Relaxed point defects in Cd2TeO5 (C2/c)

Each is one defect in a periodic cell, named by the atoms that it adds and removes. Nearby atoms may have rearranged, and its site needn't be the most stable one. Unless it was free, the lattice is the bulk crystal's, which may come from another functional.

O in place of one Cd atom (Cd19O51Te10, charge -2), loosely relaxed in r2SCAN:
80
Lattice="-5.5335 7.9958 0.0055 8.4535 0 6.975 8.1469 2.6653 -6.9916" pbc="T T T"
O 3.908 9.434 -6.255
Cd 6.196 5.158 -5.597
O 7.429 3.186 -5.259
Cd 3.605 7.798 -4.789
O 5.504 6.858 -4.26
O -0.169 9.532 -4.25
O 5.548 9.461 -3.651
Te 6.804 2.574 -3.511
O 5.697 4.105 -3.541
Te 6.809 8.049 -3.507
O 2.352 9.03 -3.476
O 2.456 3.841 -3.38
O 8.057 6.666 -3.363
O 8.129 9.221 -2.751
O 2.644 6.385 -2.688
O 8.134 3.499 -2.557
Cd 9.912 7.984 -2.254
Cd -1.039 8.142 -2.257
Cd 10.163 2.842 -2.197
Cd 4.583 5.481 -2.187
O 6.076 1.892 -1.766
O 0.507 4.7 -1.841
O 6.067 7.386 -1.771
O 11.843 4.689 -1.715
Cd 7.814 5.407 -1.508
Cd 13.355 2.848 -1.254
Cd 2.229 8.132 -1.327
Cd 2.199 2.83 -1.165
O 4.151 3.786 -0.804
O -1.425 6.51 -0.776
O 9.675 6.331 -0.734
O 4.101 9.124 -0.743
O 9.765 9.182 -0.166
O -1.299 3.957 -0.116
O 1.268 1.235 -0.039
O 4.282 1.271 -0.037
Te 5.516 2.689 -0.038
O 10.056 3.793 -0.046
O 6.721 4.143 -0.023
Te 11.143 5.331 0.01
Te -0.06 5.38 -0.033
O 4.311 6.537 -0.031
O 1.105 6.866 0.041
O 12.214 6.855 0.019
Te 5.486 8.01 0.002
O 6.658 9.493 0.043
Te 11.038 10.579 -0.032
O 1.313 4.25 0.583
O 6.886 6.93 0.72
O 6.862 1.599 0.758
O 12.57 4.322 0.807
Cd 8.801 2.499 1.238
Cd -2.465 7.967 1.221
Cd 3.159 5.096 1.339
Cd 8.801 7.85 1.283
O 4.895 3.431 1.717
O -0.683 6.045 1.734
O 10.491 6.009 1.754
O 4.894 8.71 1.761
Cd 11.994 2.606 2.136
Cd 6.505 5.229 2.121
Cd 0.931 7.864 2.167
O 1.791 2.336 2.601
O 8.433 4.248 2.577
O 2.869 6.905 2.612
O 2.956 1.568 2.849
O 8.558 6.783 3.343
O 8.499 1.426 3.359
Te 4.396 2.766 3.549
Te 9.746 5.318 3.453
O 5.46 6.587 3.541
Te 4.185 7.982 3.484
O 5.471 1.222 3.567
O 3.339 4.319 3.602
O 5.821 3.802 4.223
O 11.019 1.119 4.298
Cd 7.619 2.773 4.837
O 3.459 7.212 5.159
Cd 5.161 5.463 5.611
O 7.114 1.126 6.252

O in place of one Cd atom (Cd19O51Te10, charge -1, atomic moments summing to 0.8 μB), loosely relaxed in r2SCAN:
80
Lattice="-5.5335 7.9958 0.0055 8.4535 0 6.975 8.1469 2.6653 -6.9916" pbc="T T T"
O 3.909 9.415 -6.248
Cd 6.135 5.166 -5.62
O 7.434 3.209 -5.263
Cd 3.594 7.791 -4.787
O 5.521 6.897 -4.283
O -0.143 9.545 -4.226
O 5.594 9.509 -3.654
O 5.698 4.125 -3.552
Te 6.83 2.61 -3.504
Te 6.828 8.058 -3.499
O 2.477 3.833 -3.389
O 2.405 9.08 -3.446
O 8.07 6.678 -3.308
O 2.668 6.388 -2.705
O 8.149 9.246 -2.75
O 8.169 3.583 -2.596
Cd -1.013 8.137 -2.251
Cd 4.594 5.47 -2.187
Cd 9.923 8.026 -2.196
Cd 10.105 2.72 -2.132
O 0.545 4.695 -1.824
O 11.719 4.667 -1.802
O 6.049 7.421 -1.777
O 6.117 1.922 -1.749
Cd 7.765 5.438 -1.439
Cd 13.343 2.86 -1.258
Cd 2.213 8.108 -1.335
Cd 2.231 2.807 -1.191
O 4.17 3.773 -0.806
O -1.385 6.495 -0.754
O 9.656 6.337 -0.727
O 4.062 9.087 -0.68
O -1.263 3.941 -0.107
O 9.769 9.197 -0.141
O 1.299 1.229 -0.022
O 4.29 1.262 -0.014
Te 5.518 2.682 -0.016
O 10.028 3.782 -0.042
O 6.723 4.138 0.024
Te -0.015 5.348 -0.014
Te 11.113 5.317 -0.017
O 4.358 6.509 -0.042
O 12.217 6.817 -0.022
Te 5.496 8.007 0.017
O 6.64 9.505 0.04
Te 11.051 10.591 -0.02
O 1.161 6.826 0.067
O 1.36 4.21 0.603
O 12.57 4.291 0.719
O 6.915 6.932 0.71
O 6.859 1.602 0.794
Cd -2.383 7.842 1.177
Cd 8.803 2.493 1.272
Cd 3.179 5.164 1.295
Cd 8.818 7.867 1.305
O 4.863 3.445 1.73
O -0.639 6.034 1.745
O 10.509 5.987 1.749
O 4.918 8.687 1.785
Cd 12.022 2.607 2.126
Cd 6.533 5.246 2.137
Cd 0.952 7.872 2.191
O 1.62 2.419 2.444
O 8.434 4.238 2.61
O 2.88 6.908 2.627
O 2.742 1.692 2.668
O 8.579 6.781 3.349
O 8.498 1.412 3.381
O 5.252 1.191 3.454
Te 4.328 2.802 3.527
Te 9.766 5.312 3.454
Te 4.197 7.971 3.502
O 3.272 4.328 3.574
O 5.461 6.56 3.561
O 5.78 3.749 4.248
O 11.036 1.099 4.314
Cd 7.641 2.785 4.842
O 3.469 7.205 5.178
Cd 5.19 5.462 5.635
O 7.124 1.119 6.22

O in place of one Te atom (Cd20O51Te9, charge +2, atomic moments summing to 1.8 μB), loosely relaxed in r2SCAN:
80
Lattice="-5.5335 7.9958 0.0055 8.4535 0 6.975 8.1469 2.6653 -6.9916" pbc="T T T"
O 3.873 9.927 -5.982
Cd 5.804 5.266 -5.778
O 7.942 3.608 -5.181
Cd 3.545 7.801 -4.664
O 0.147 9.581 -4.475
Cd 9.268 5.464 -4.438
O 5.476 6.837 -4.216
O 5.722 4.08 -3.777
O 5.68 9.451 -3.698
Te 1.34 5.335 -3.517
Te 6.836 7.961 -3.451
Te 6.877 2.633 -3.445
O 2.663 3.985 -3.4
O 2.654 9.288 -3.361
O 7.959 6.495 -3.137
O 8.211 9.131 -2.817
O 2.647 6.515 -2.741
O 8.107 3.776 -2.57
Cd 10.034 2.764 -2.288
Cd 4.611 5.492 -2.345
Cd -1.069 8.026 -2.236
O 6.064 1.905 -1.837
O 0.671 4.625 -1.796
O 11.769 4.802 -1.768
O 6.016 7.48 -1.766
Cd 13.016 2.784 -1.448
Cd 2.371 2.867 -1.305
Cd 7.866 5.475 -1.089
Cd 2.301 8.031 -1.145
O 4.317 3.874 -0.828
O 14.894 3.792 -0.682
O 9.766 6.724 -0.72
O 4.127 9.255 -0.656
O -1.294 6.446 -0.607
O 9.408 9.552 -0.423
O 15.65 2.682 -0.319
O -1.23 3.791 -0.26
O 4.132 1.316 -0.162
O 9.771 4.111 -0.229
O 4.218 6.655 -0.153
Te 5.519 2.614 -0.032
Te 0.035 5.171 -0.017
Te 11.071 5.471 -0.032
Te 5.474 8.036 0.039
O 6.738 9.432 0.126
O 6.87 3.92 0.168
O 1.337 6.51 0.208
O 12.328 6.912 0.159
O 1.371 3.857 0.59
O 6.794 1.352 0.653
O 12.33 4.279 0.739
O 6.847 6.813 0.651
O 0.957 0.547 1.058
Cd 8.762 2.533 1.128
Cd 3.247 5.142 1.131
Cd 8.753 7.819 1.212
Cd -1.877 7.791 1.356
O 4.84 3.312 1.677
O 10.399 6.087 1.727
O -0.544 5.696 1.778
O 4.908 8.701 1.803
Cd 12.083 2.545 2.184
Cd 6.565 5.158 2.207
Cd 1.145 7.823 2.318
O 2.892 1.489 2.743
O 8.512 4.135 2.68
O 3.025 6.744 2.663
O 2.965 4.069 3.311
O 8.436 1.254 3.401
Te 4.241 2.673 3.434
O 8.523 6.725 3.367
O 5.445 1.226 3.544
O 5.717 6.679 3.529
Te 4.267 7.914 3.563
O 5.607 3.829 4.122
O 11.05 1.189 4.317
Cd 7.495 2.751 4.636
Cd 2.095 5.61 4.685
O 3.744 7.111 5.196
Cd 5.266 5.477 5.603

O in place of one Te atom (Cd20O51Te9, charge +4), loosely relaxed in r2SCAN:
80
Lattice="-5.5335 7.9958 0.0055 8.4535 0 6.975 8.1469 2.6653 -6.9916" pbc="T T T"
O 3.839 9.962 -6.125
O 9.124 3.22 -5.863
Cd 5.787 5.287 -5.804
O 7.867 3.52 -5.309
Cd 3.622 7.813 -4.644
Cd 9.243 5.432 -4.41
O 0.122 9.486 -4.418
O 5.536 6.754 -4.159
O 5.66 4.01 -3.847
O 5.597 9.378 -3.777
Te 6.851 2.612 -3.458
Te 1.355 5.328 -3.498
O 2.692 3.993 -3.366
Te 6.836 7.968 -3.427
O 2.69 9.329 -3.398
O 8.089 6.612 -3.059
O 8.134 9.233 -2.786
O 8.103 3.854 -2.719
O 2.635 6.547 -2.743
Cd 10.002 2.745 -2.352
Cd 4.604 5.48 -2.358
Cd -1.062 8.027 -2.23
O 6.136 1.904 -1.823
O 0.686 4.624 -1.776
O 11.787 4.888 -1.769
O 6.015 7.483 -1.746
Cd 12.945 2.863 -1.376
Cd 2.389 2.871 -1.262
Cd 7.871 5.474 -1.086
Cd 2.318 8.016 -1.091
O 4.347 3.889 -0.834
O 9.779 6.78 -0.662
O -1.281 6.451 -0.585
O 4.162 9.286 -0.65
O 15.706 2.679 -0.463
O 9.406 9.627 -0.424
O -1.26 3.803 -0.28
O 9.773 4.142 -0.286
O 4.148 1.325 -0.19
O 4.184 6.69 -0.137
Te 5.539 2.624 -0.039
Te 0.038 5.161 0.007
Te 11.077 5.49 -0.029
Te 5.48 8.036 0.054
O 6.904 3.915 0.177
O 12.367 6.898 0.212
O 6.785 9.394 0.175
O 1.353 6.485 0.254
O 1.336 3.818 0.614
O 6.794 1.351 0.667
O 12.35 4.236 0.668
O 6.817 6.78 0.675
Cd 8.767 2.562 1.081
Cd 3.234 5.138 1.123
Cd 8.747 7.766 1.236
Cd -1.875 7.789 1.329
O 4.826 3.304 1.653
O 10.428 6.046 1.745
O -0.536 5.681 1.809
O 4.892 8.694 1.834
Cd 12.106 2.556 2.205
Cd 6.573 5.163 2.234
Cd 1.122 7.838 2.333
O 8.539 4.096 2.702
O 3.007 6.727 2.708
O 2.898 1.453 2.778
O 2.944 4.064 3.265
O 8.385 1.217 3.436
Te 4.242 2.694 3.423
O 8.483 6.67 3.355
O 5.446 1.261 3.57
O 5.675 6.669 3.607
Te 4.245 7.926 3.571
O 5.606 3.878 4.074
O 11.004 1.173 4.366
Cd 7.539 2.859 4.562
Cd 1.987 5.549 4.63
O 3.674 7.068 5.22
Cd 5.28 5.44 5.643
O 6.882 1.12 6.171

O in place of one Te atom (Cd20O51Te9, charge -2, atomic moments summing to 1.7 μB), loosely relaxed in r2SCAN:
80
Lattice="-5.5335 7.9958 0.0055 8.4535 0 6.975 8.1469 2.6653 -6.9916" pbc="T T T"
Cd 6.021 5.235 -5.557
O 7.426 3.5 -5.066
Cd 3.603 8.033 -4.933
Cd 9.081 5.044 -4.673
O 5.436 6.946 -4.23
O -0.147 9.628 -4.183
Te 6.839 2.728 -3.46
Te 6.857 8.014 -3.497
O 5.734 9.515 -3.5
O 2.545 3.848 -3.437
O 7.958 6.485 -3.427
O 2.395 9.161 -3.426
O 5.643 4.178 -3.319
O 8.323 9.054 -2.801
O 2.589 6.399 -2.606
O 8.252 3.681 -2.536
Cd -1.044 8.178 -2.375
Cd 4.538 5.577 -2.15
Cd 10.165 2.709 -2.032
Cd 10.208 8.007 -2.003
O 0.666 4.555 -1.772
O 11.556 4.604 -1.798
O 6.153 1.958 -1.699
O 6.184 7.369 -1.749
Cd 13.613 2.73 -1.256
Cd 2.301 2.819 -1.317
Cd 7.662 5.473 -1.317
Cd 2.097 8.123 -1.273
O -1.106 6.529 -0.877
O 4.153 3.855 -0.678
O 9.579 6.261 -0.66
O 4.031 9.013 -0.685
O 9.473 9.189 -0.19
O 4.152 1.315 -0.146
O -1.337 4.002 -0.116
O 12.084 6.837 -0.111
O 6.591 9.571 -0.102
O 0.961 1.468 -0.034
Te 5.473 2.644 0.023
Te 0.023 5.289 -0.01
Te 11.09 5.286 0.001
O 4.499 6.466 -0.024
Te 5.534 8.023 0.025
O 6.783 4.017 0.131
O 10.072 3.717 0.157
O 1.389 6.578 0.163
O 12.635 4.295 0.635
O -3.798 6.67 0.597
O 1.273 4.024 0.748
O 6.988 6.991 0.719
O 6.741 1.431 0.793
Cd 3.19 5.09 1.21
Cd 8.702 2.403 1.279
Cd -2.241 7.844 1.266
Cd 8.891 7.881 1.404
O -0.637 6.005 1.733
O 4.916 3.337 1.796
O 10.588 5.979 1.807
O 5.004 8.753 1.774
Cd 12.021 2.622 2.014
Cd 6.511 5.24 2.092
Cd 1.01 7.781 2.349
O 3.027 6.915 2.37
O 2.935 1.551 2.64
O 8.405 4.188 2.697
O 8.451 1.327 3.333
O 8.59 6.741 3.331
O 2.931 4.068 3.388
Te 4.195 2.671 3.531
Te 9.792 5.292 3.469
O 5.654 6.651 3.475
Te 4.208 7.896 3.474
O 5.469 1.261 3.697
O 10.961 1.088 4.348
O 5.489 3.834 4.315
Cd 7.469 2.914 4.574
O 3.52 7.031 4.974
Cd 5.255 5.634 5.745
O 7.286 1.372 6.217
O 8.424 0.653 6.601

O in place of one Te atom (Cd20O51Te9, charge -4), loosely relaxed in r2SCAN:
80
Lattice="-5.5335 7.9958 0.0055 8.4535 0 6.975 8.1469 2.6653 -6.9916" pbc="T T T"
O 4.105 9.072 -6.304
Cd 5.788 5.009 -5.65
O 7.602 3.71 -4.909
Cd 3.689 7.921 -4.634
O 0.222 9.542 -4.369
O 5.508 6.705 -4.171
Te 6.852 7.928 -3.575
Te 6.908 2.777 -3.46
O 5.406 3.935 -3.459
Te 1.375 5.364 -3.455
O 5.59 9.291 -3.469
O 2.632 3.96 -3.407
O 8.096 6.52 -3.443
O 2.665 9.376 -3.28
O 8.211 9.08 -2.919
O 2.715 6.529 -2.719
Cd 10.025 2.862 -2.394
O 8.027 3.754 -2.286
Cd 4.599 5.448 -2.149
Cd -0.774 8.049 -1.967
O 6.113 1.922 -1.726
O 11.671 4.542 -1.719
O 0.8 4.653 -1.716
O 6.308 7.282 -1.72
Cd 2.359 2.687 -1.573
Cd 13.134 2.633 -1.47
Cd 2.372 8.234 -1.256
Cd 7.925 5.597 -1.166
O -1.391 6.151 -1.07
O 4.301 9.176 -0.823
O 4.154 3.716 -0.721
O 9.912 6.605 -0.728
O 14.794 3.667 -0.502
O 9.544 9.364 -0.468
O 4.317 6.601 -0.153
O 0.908 7.01 -0.164
O 1.227 1.824 -0.087
O 15.721 2.575 -0.127
O 9.652 4.055 -0.102
Te -0.017 5.348 -0.052
Te 5.546 2.665 0.038
O -0.999 3.747 0.048
Te 5.586 7.997 -0.02
O 4.44 1.126 0.131
O 6.639 4.198 0.132
Te 11.077 5.268 0.058
O 6.794 9.407 0.139
O 12.546 6.393 0.169
Cd 2.401 0.244 0.808
O 6.995 1.631 0.782
O 6.978 6.9 0.758
O 12.188 4.002 0.899
O 1.444 4.663 0.923
Cd 8.954 7.926 1.167
Cd 8.915 2.527 1.309
Cd 3.458 5.316 1.464
O -0.833 5.998 1.623
O 4.787 8.716 1.654
O 4.903 3.316 1.812
O 10.44 6.075 1.768
Cd 0.962 2.712 1.915
Cd 0.625 7.857 1.983
Cd 12.167 2.36 2.348
Cd 6.713 5.175 2.251
O 8.548 4.204 2.72
O 2.625 7.14 2.662
O 2.801 1.565 2.775
O 5.074 6.327 2.86
O 8.564 6.759 3.404
Te 4.227 7.919 3.424
Te 4.228 2.633 3.531
O 3.062 4.112 3.472
O 5.407 1.164 3.568
O 8.862 1.594 3.592
O 5.872 8.848 4.013
O 5.621 3.65 4.389
Cd 2.086 5.677 4.655
Cd 7.593 2.51 5.127
O 3.876 7.149 5.07
Cd 5.034 5.362 5.846

O in place of one Te atom (Cd20O51Te9, charge +3, atomic moments summing to 0.9 μB), loosely relaxed in r2SCAN:
80
Lattice="-5.5335 7.9958 0.0055 8.4535 0 6.975 8.1469 2.6653 -6.9916" pbc="T T T"
O 3.842 9.875 -5.995
O 9.087 3.162 -5.885
Cd 5.806 5.289 -5.77
O 7.828 3.518 -5.268
Cd 3.562 7.794 -4.612
O 0.165 9.559 -4.483
Cd 9.222 5.404 -4.439
O 5.502 6.818 -4.174
O 5.693 4.061 -3.801
O 5.652 9.438 -3.69
Te 6.884 2.638 -3.467
Te 1.334 5.328 -3.506
O 2.645 3.963 -3.399
Te 6.842 7.982 -3.431
O 2.671 9.305 -3.332
O 8.042 6.572 -3.11
O 8.186 9.193 -2.794
O 8.126 3.831 -2.656
O 2.634 6.507 -2.724
Cd 10.023 2.766 -2.289
Cd 4.61 5.484 -2.336
Cd -1.057 8.036 -2.204
O 6.067 1.933 -1.852
O 0.664 4.623 -1.784
O 11.723 4.841 -1.792
O 6.05 7.46 -1.739
Cd 13.014 2.849 -1.394
Cd 2.37 2.869 -1.283
Cd 7.869 5.483 -1.097
Cd 2.323 8.03 -1.118
O 4.307 3.887 -0.814
O 9.768 6.748 -0.678
O -1.303 6.443 -0.596
O 4.162 9.272 -0.632
O 15.774 2.664 -0.506
O 9.453 9.598 -0.435
O -1.253 3.796 -0.26
O 4.144 1.319 -0.169
O 9.777 4.124 -0.225
O 4.211 6.68 -0.133
Te 5.527 2.623 -0.048
Te 0.027 5.168 0.003
Te 11.077 5.477 -0.032
Te 5.495 8.035 0.048
O 6.882 3.925 0.141
O 6.792 9.401 0.146
O 1.335 6.501 0.222
O 12.343 6.906 0.197
O 6.805 1.356 0.637
O 1.338 3.839 0.608
O 12.379 4.256 0.657
O 6.828 6.794 0.706
Cd 8.752 2.56 1.106
Cd 3.225 5.144 1.122
Cd 8.757 7.792 1.231
Cd -1.887 7.79 1.357
O 4.875 3.313 1.673
O 10.43 6.057 1.746
O -0.556 5.714 1.793
O 4.952 8.705 1.836
Cd 12.134 2.578 2.177
Cd 6.537 5.149 2.216
Cd 1.115 7.847 2.316
O 2.89 1.489 2.715
O 8.495 4.129 2.691
O 3.013 6.767 2.668
O 2.952 4.072 3.256
O 8.407 1.264 3.402
Te 4.227 2.68 3.413
O 8.495 6.71 3.368
Te 4.241 7.959 3.526
O 5.43 1.241 3.562
O 5.625 6.633 3.633
O 5.585 3.847 4.112
O 11.007 1.149 4.381
Cd 7.519 2.852 4.576
Cd 2.004 5.53 4.623
O 3.714 7.063 5.187
Cd 5.282 5.415 5.659
O 6.927 1.109 6.151

O in place of one Te atom (Cd20O51Te9, charge +1, atomic moments summing to 0.9 μB), loosely relaxed in r2SCAN:
80
Lattice="-5.5335 7.9958 0.0055 8.4535 0 6.975 8.1469 2.6653 -6.9916" pbc="T T T"
O 3.8 9.718 -5.995
Cd 5.794 5.265 -5.772
O 9.08 2.914 -5.266
O 7.657 3.253 -5.202
Cd 3.595 7.887 -4.67
Cd 9.229 5.332 -4.486
O 0.045 9.479 -4.336
O 5.523 6.852 -4.223
O 5.619 4.045 -3.764
O 5.684 9.462 -3.662
Te 6.85 2.636 -3.46
Te 1.355 5.314 -3.519
Te 6.866 7.998 -3.459
O 2.621 3.92 -3.399
O 8.045 6.557 -3.189
O 2.571 9.234 -3.222
O 8.217 9.172 -2.779
O 8.116 3.832 -2.656
O 2.663 6.461 -2.711
Cd 10.02 2.776 -2.306
Cd 4.634 5.498 -2.321
Cd -1.037 8.078 -2.325
O 6.017 1.976 -1.813
O 0.642 4.604 -1.803
O 11.661 4.788 -1.808
O 6.067 7.453 -1.771
Cd 13.085 2.857 -1.384
Cd 2.358 2.845 -1.285
Cd 2.327 8.049 -1.157
Cd 7.884 5.491 -1.123
O 4.266 3.916 -0.767
O -1.247 6.517 -0.661
O 9.765 6.76 -0.664
O 4.186 9.272 -0.657
O 15.823 2.832 -0.516
O 9.534 9.73 -0.425
O -1.306 3.901 -0.232
O 9.739 4.136 -0.195
O 4.102 1.358 -0.145
O 4.251 6.676 -0.147
Te 5.502 2.634 -0.029
Te 0.028 5.206 -0.024
Te 11.075 5.461 -0.03
Te 5.523 8.04 0.035
O 6.865 3.934 0.126
O 12.373 6.835 0.126
O 6.828 9.398 0.117
O 1.387 6.487 0.168
O 6.784 1.36 0.648
O 1.306 3.839 0.602
O 6.886 6.808 0.643
O 12.352 4.215 0.66
Cd 8.76 2.507 1.137
Cd 3.226 5.134 1.109
Cd 8.79 7.86 1.197
Cd -2.095 7.756 1.255
O 4.91 3.342 1.706
O -0.533 5.814 1.769
O 10.49 6.059 1.753
O 4.951 8.728 1.796
Cd 12.099 2.552 2.176
Cd 6.572 5.162 2.176
Cd 1.093 7.837 2.317
O 3.012 6.771 2.584
O 2.95 1.506 2.682
O 8.503 4.127 2.67
O 2.938 4.062 3.271
O 8.553 6.704 3.336
O 8.438 1.247 3.376
Te 4.239 2.693 3.435
O 5.739 6.698 3.472
Te 4.259 7.892 3.525
O 5.478 1.277 3.598
O 5.569 3.861 4.162
O 11 1.142 4.371
Cd 7.491 2.805 4.581
Cd 2.067 5.578 4.668
O 3.739 7.012 5.115
Cd 5.291 5.505 5.646
O 6.854 1.285 6.264

O in place of one Te atom (Cd20O51Te9, charge -1, atomic moments summing to 2.5 μB), loosely relaxed in r2SCAN:
80
Lattice="-5.5335 7.9958 0.0055 8.4535 0 6.975 8.1469 2.6653 -6.9916" pbc="T T T"
Cd 6.016 5.231 -5.567
O 7.42 3.47 -5.098
Cd 3.524 7.941 -4.853
Cd 9.056 5.044 -4.672
O 5.428 6.99 -4.293
O -0.14 9.608 -4.187
Te 6.829 2.732 -3.476
Te 6.842 8.022 -3.488
O 5.725 9.536 -3.525
O 2.54 3.853 -3.435
O 5.611 4.173 -3.376
O 7.915 6.478 -3.434
O 2.418 9.184 -3.432
O 8.295 9.048 -2.762
O 8.234 3.717 -2.576
O 2.595 6.414 -2.634
Cd -1.019 8.178 -2.369
Cd 10.128 2.729 -2.052
Cd 4.536 5.558 -2.146
Cd 10.238 8.073 -2.054
O 0.66 4.569 -1.767
O 11.578 4.626 -1.802
O 6.121 7.381 -1.769
O 6.174 1.967 -1.712
Cd 2.307 2.813 -1.307
Cd 13.51 2.774 -1.279
Cd 7.689 5.494 -1.309
Cd 2.113 8.122 -1.266
O -1.118 6.553 -0.822
O 4.162 3.851 -0.69
O 9.607 6.328 -0.692
O 4.026 9.047 -0.678
O 4.169 1.318 -0.165
O 9.417 9.224 -0.212
O 0.923 1.443 -0.056
O -1.349 4.028 -0.113
O 12.091 6.892 -0.055
O 6.59 9.555 -0.058
Te 5.492 2.652 0.009
Te 0.039 5.292 -0.003
Te 11.084 5.319 -0.012
O 4.442 6.487 -0.027
Te 5.506 8.021 0.029
O 10.034 3.768 0.113
O 6.79 4.028 0.115
O 1.408 6.577 0.176
O 12.611 4.315 0.63
O 1.269 4.009 0.746
O -3.708 6.667 0.679
O 6.963 6.959 0.68
O 6.76 1.44 0.784
Cd 3.192 5.085 1.211
Cd 8.735 2.397 1.287
Cd -2.051 7.87 1.324
Cd 8.837 7.877 1.377
O 4.918 3.331 1.78
O -0.609 6.015 1.75
O 10.554 5.985 1.793
O 4.973 8.721 1.787
Cd 12.028 2.628 2.028
Cd 6.52 5.222 2.082
Cd 1.066 7.792 2.352
O 3.019 6.822 2.52
O 2.91 1.555 2.625
O 8.409 4.164 2.705
O 8.575 6.731 3.325
O 8.451 1.27 3.371
O 2.943 4.067 3.383
Te 4.192 2.661 3.504
Te 9.783 5.292 3.47
O 5.693 6.635 3.483
Te 4.242 7.869 3.522
O 5.428 1.22 3.653
O 10.987 1.094 4.347
O 5.515 3.786 4.294
Cd 7.503 2.894 4.566
O 3.66 7.006 5.089
Cd 5.341 5.541 5.689
O 7.229 1.373 6.211
O 8.36 0.645 6.602

O in place of one Te atom (Cd20O51Te9, charge -3, atomic moments summing to 0.9 μB), loosely relaxed in r2SCAN:
80
Lattice="-5.5335 7.9958 0.0055 8.4535 0 6.975 8.1469 2.6653 -6.9916" pbc="T T T"
O 4.041 9.102 -6.283
Cd 5.772 5.051 -5.646
O 7.514 3.618 -5.007
Cd 3.7 7.921 -4.61
O 0.193 9.498 -4.365
O 5.53 6.718 -4.151
Te 6.877 2.756 -3.472
O 5.385 3.928 -3.491
Te 6.869 7.941 -3.547
O 5.601 9.309 -3.485
O 2.609 3.917 -3.388
Te 1.366 5.336 -3.44
O 8.143 6.555 -3.429
O 2.652 9.373 -3.256
O 8.19 9.11 -2.819
O 2.704 6.494 -2.696
Cd 10.008 2.869 -2.405
O 8.033 3.817 -2.41
Cd 4.6 5.425 -2.133
Cd -0.774 8.033 -1.969
O 6.107 1.926 -1.745
O 0.752 4.622 -1.719
O 11.641 4.602 -1.731
O 6.305 7.28 -1.717
Cd 2.321 2.654 -1.52
Cd 13.055 2.709 -1.429
Cd 7.936 5.597 -1.174
Cd 2.408 8.219 -1.224
O -1.405 6.165 -1.003
O 4.353 9.211 -0.811
O 4.143 3.697 -0.708
O 9.913 6.692 -0.664
O 14.887 3.725 -0.625
O 9.604 9.501 -0.398
O 15.773 2.685 -0.224
O 4.305 6.628 -0.159
O 0.932 6.98 -0.16
O 9.634 4.104 -0.12
O 1.29 1.726 -0.003
Te 5.561 2.663 0.023
O -1.002 3.728 0.044
Te -0.014 5.336 -0.025
Te 5.607 7.993 -0.011
O 4.485 1.108 0.147
O 6.65 4.19 0.09
Te 11.082 5.288 0.062
O 12.558 6.404 0.196
O 6.891 9.347 0.154
O 7.027 1.626 0.742
O 6.973 6.857 0.75
O 12.211 3.96 0.817
O 1.446 4.593 0.896
Cd -3.01 8.176 0.9
Cd 8.936 7.857 1.224
Cd 8.941 2.526 1.296
Cd 3.442 5.303 1.428
O -0.782 6.005 1.668
O 4.825 8.726 1.662
O 4.951 3.309 1.814
O 10.464 6.033 1.792
Cd 0.922 2.657 1.931
Cd 0.633 7.896 1.977
Cd 6.69 5.153 2.232
Cd 12.149 2.357 2.358
O 2.621 7.135 2.608
O 8.525 4.173 2.737
O 2.826 1.551 2.779
O 5.069 6.321 2.877
O 3.049 4.108 3.427
O 8.556 6.731 3.405
Te 4.204 7.902 3.42
Te 4.227 2.65 3.518
O 5.43 1.195 3.605
O 8.841 1.574 3.584
O 5.829 8.811 4.061
O 5.583 3.711 4.388
Cd 2.036 5.639 4.602
Cd 7.555 2.712 4.954
O 3.76 7.1 5.041
Cd 5.002 5.412 5.87

Cd in place of one O atom (Cd21O49Te10, charge +2), loosely relaxed in r2SCAN:
80
Lattice="-5.5335 7.9958 0.0055 8.4535 0 6.975 8.1469 2.6653 -6.9916" pbc="T T T"
O 4.133 9.556 -6.309
Cd 6.031 5.221 -5.651
O 7.569 3.473 -5.11
Cd 3.584 7.912 -4.893
O 5.315 1.777 -4.274
Cd 9.111 5.168 -4.273
O 5.474 6.926 -4.274
Te 6.867 2.679 -3.458
O 5.66 9.496 -3.515
O 5.691 4.191 -3.358
Te 6.818 8.011 -3.429
O 2.38 9.115 -3.443
O 7.918 6.52 -3.174
Cd 3.847 2.856 -2.774
O 2.608 6.294 -2.666
O 8.244 9.111 -2.73
O 8.237 3.663 -2.545
Cd -1.135 7.993 -2.239
Cd 4.581 5.659 -2.111
Cd 10.119 2.635 -1.968
Cd 10.105 8.078 -2.021
O 0.657 4.549 -1.759
O 11.516 4.656 -1.841
O 6.055 1.922 -1.747
O 5.993 7.376 -1.736
Cd 13.433 2.883 -1.38
Cd 2.104 8.024 -1.275
Cd 7.605 5.443 -1.186
O 4.09 3.737 -0.782
O 9.515 6.346 -0.743
O -1.217 6.517 -0.653
O 3.964 8.994 -0.527
Cd 2.077 2.272 -0.395
O -1.398 3.984 -0.18
O 6.619 9.446 -0.215
O 4.121 1.249 -0.085
O 11.97 7.006 -0.105
Te 0.08 0.099 -0.021
Te 5.45 2.606 0.048
Te 0.004 5.215 -0.002
Te 11.004 5.412 -0.045
O 10.053 3.769 0.108
O 4.448 6.399 0.077
Te 5.48 7.962 0.072
O 9.896 9.357 0.058
O 6.754 3.963 0.15
O 1.403 6.465 0.19
O 12.576 4.496 0.571
O 6.946 6.931 0.747
O 6.718 1.382 0.756
O 1.161 3.86 0.817
Cd 8.567 2.596 1.304
Cd 3.068 5.125 1.274
Cd -2.105 7.709 1.387
Cd 8.807 7.953 1.375
Cd 11.821 2.706 1.5
O 4.801 3.402 1.723
O 10.397 6.077 1.74
O -0.569 5.896 1.811
O 5.109 8.715 1.885
Cd 6.31 5.285 2.192
Cd 1.005 7.782 2.349
O 2.897 1.579 2.519
O 3.001 6.89 2.6
O 8.199 4.313 2.745
O 10.721 3.784 3.133
O 8.458 1.425 3.299
O 2.838 4.076 3.383
Te 9.675 5.316 3.444
O 8.599 6.866 3.421
Te 4.14 2.691 3.468
Te 4.179 8.026 3.524
O 5.403 1.286 3.564
O 5.547 6.714 3.712
O 5.448 3.857 4.219
O 10.867 1.16 4.627
Cd 7.394 2.836 4.675
O 3.381 7.264 5.146
Cd 5.284 5.502 5.768
O 7.077 1.255 6.261
